Relaxed structures: P-3m1 MgCl2(0001) on R-3m B6P(0001)

3 cells of MgCl2(0001) on 1 of B6P(0001), with [01-10] along [11-20]; the film is strained by −4.6% and −4.6% in the plane and +3.6% along its normal. The learned potential PET-MAD placed the film on the substrate, for up to three pairs of terminations. DFT then relaxed up to 6 Å on each side of the interface, with the rest of the substrate held and the rest of the film rigid, and the same atoms of each slab alone.

The interface (60 B, 24 Cl, 12 Mg and 10 P atoms), relaxed in r2SCAN+rVV10:
106
Lattice="5.9723 0 0 -2.9861 5.1722 0 0 0 56" pbc="T T F"
B 0 0.937 6.86
B -2.175 4.709 6.852
B 2.179 4.708 6.857
P 2.985 1.721 7.012
B 2.989 3.469 7.749
B 1.473 0.852 7.755
B 4.499 0.851 7.756
B -0.001 1.648 8.417
B -1.56 4.348 8.409
B 1.56 4.348 8.411
P 0 3.45 8.961
B 0.932 0.535 9.45
B 2.987 4.093 9.446
B 5.039 0.537 9.451
B 2.04 1.177 10.614
B 3.93 1.177 10.613
B 2.985 2.813 10.611
P 0 3.447 11.189
B 2.986 0.114 11.66
B 1.591 2.529 11.66
B 4.381 2.529 11.66
B 1.591 0.919 12.333
B 4.381 0.919 12.333
B 2.986 3.335 12.333
P 0 0 12.846
B 2.986 0.641 13.384
B 2.049 2.265 13.384
B 3.924 2.265 13.384
B -0.938 2.907 14.546
B 0.938 2.907 14.546
B 0 4.531 14.546
P 0 0 15.084
B 0 1.837 15.598
B -1.395 4.253 15.598
B 1.395 4.253 15.598
B -1.395 2.643 16.271
B 1.395 2.643 16.271
B 0 5.059 16.271
P 2.986 1.724 16.784
B 0 2.365 17.322
B -0.937 3.989 17.322
B 0.937 3.989 17.322
B 0 1.083 18.484
B -2.049 4.631 18.484
B 2.049 4.631 18.484
P 2.986 1.724 19.022
B 1.395 0.805 19.536
B 4.577 0.805 19.536
B 2.986 3.562 19.536
B 0 1.611 20.208
B -1.591 4.367 20.208
B 1.591 4.367 20.208
P 0 3.448 20.702
B 0.937 0.541 21.264
B 5.034 0.541 21.263
B 2.986 4.088 21.264
B 2.057 1.186 22.427
B 3.913 1.186 22.425
B 2.985 2.794 22.427
P -0.001 3.446 22.925
B 2.986 0.078 23.468
B 1.562 2.543 23.471
B 4.409 2.543 23.468
B 1.519 0.873 24.131
B 4.452 0.874 24.126
B 2.986 3.414 24.132
P 2.984 5.169 24.85
B 2.987 0.803 25.036
B 2.194 2.177 25.037
B 3.78 2.177 25.035
Cl 4.701 1.184 28.249
Cl 1.699 2.905 28.23
Cl -1.267 4.619 28.224
Mg 2.706 1.174 29.659
Mg -0.282 2.904 29.679
Mg 2.71 4.626 29.654
Cl 0.72 1.172 31.093
Cl 3.694 2.904 31.093
Cl 0.719 4.627 31.096
Cl 2.718 1.173 34.241
Cl -0.268 2.897 34.241
Cl 2.718 4.621 34.241
Mg 0.727 1.174 35.67
Mg 3.713 2.898 35.67
Mg 0.727 4.622 35.67
Cl 4.708 1.173 37.098
Cl 1.722 2.897 37.098
Cl -1.264 4.621 37.098
Cl 2.718 1.173 40.298
Cl -0.268 2.897 40.298
Cl 2.718 4.621 40.298
Mg 0.727 1.174 41.727
Mg 3.713 2.898 41.727
Mg 0.727 4.622 41.727
Cl 4.708 1.173 43.155
Cl 1.722 2.897 43.155
Cl -1.264 4.621 43.155
Cl 2.716 1.171 46.339
Cl -0.271 2.895 46.339
Cl 2.715 4.619 46.339
Mg 0.724 1.173 47.768
Mg 3.71 2.897 47.768
Mg 0.724 4.621 47.768
Cl 4.707 1.173 49.205
Cl 1.721 2.897 49.205
Cl -1.265 4.621 49.205

The strained slab of P-3m1 MgCl2(0001) alone (24 Cl and 12 Mg atoms), relaxed in r2SCAN+rVV10:
36
Lattice="5.9723 0 0 -2.9861 5.1722 0 0 0 34.56" pbc="T T F"
Cl 4.719 1.169 6.792
Cl 1.73 2.892 6.791
Cl -1.254 4.615 6.791
Mg 2.727 1.17 8.227
Mg -0.26 2.894 8.23
Mg 2.726 4.619 8.226
Cl 0.737 1.168 9.655
Cl 3.722 2.896 9.655
Cl 0.738 4.618 9.656
Cl 2.737 1.172 12.806
Cl -0.249 2.896 12.806
Cl 2.737 4.62 12.806
Mg 0.747 1.173 14.234
Mg 3.733 2.897 14.234
Mg 0.746 4.621 14.234
Cl 4.727 1.172 15.662
Cl 1.741 2.897 15.662
Cl -1.245 4.62 15.662
Cl 2.737 1.172 18.862
Cl -0.249 2.896 18.862
Cl 2.737 4.62 18.862
Mg 0.747 1.173 20.291
Mg 3.733 2.897 20.291
Mg 0.746 4.621 20.291
Cl 4.727 1.172 21.719
Cl 1.741 2.897 21.719
Cl -1.245 4.62 21.719
Cl 2.735 1.17 24.904
Cl -0.251 2.894 24.904
Cl 2.735 4.619 24.904
Mg 0.743 1.172 26.333
Mg 3.73 2.896 26.333
Mg 0.743 4.62 26.333
Cl 4.727 1.172 27.769
Cl 1.741 2.896 27.769
Cl -1.246 4.62 27.769
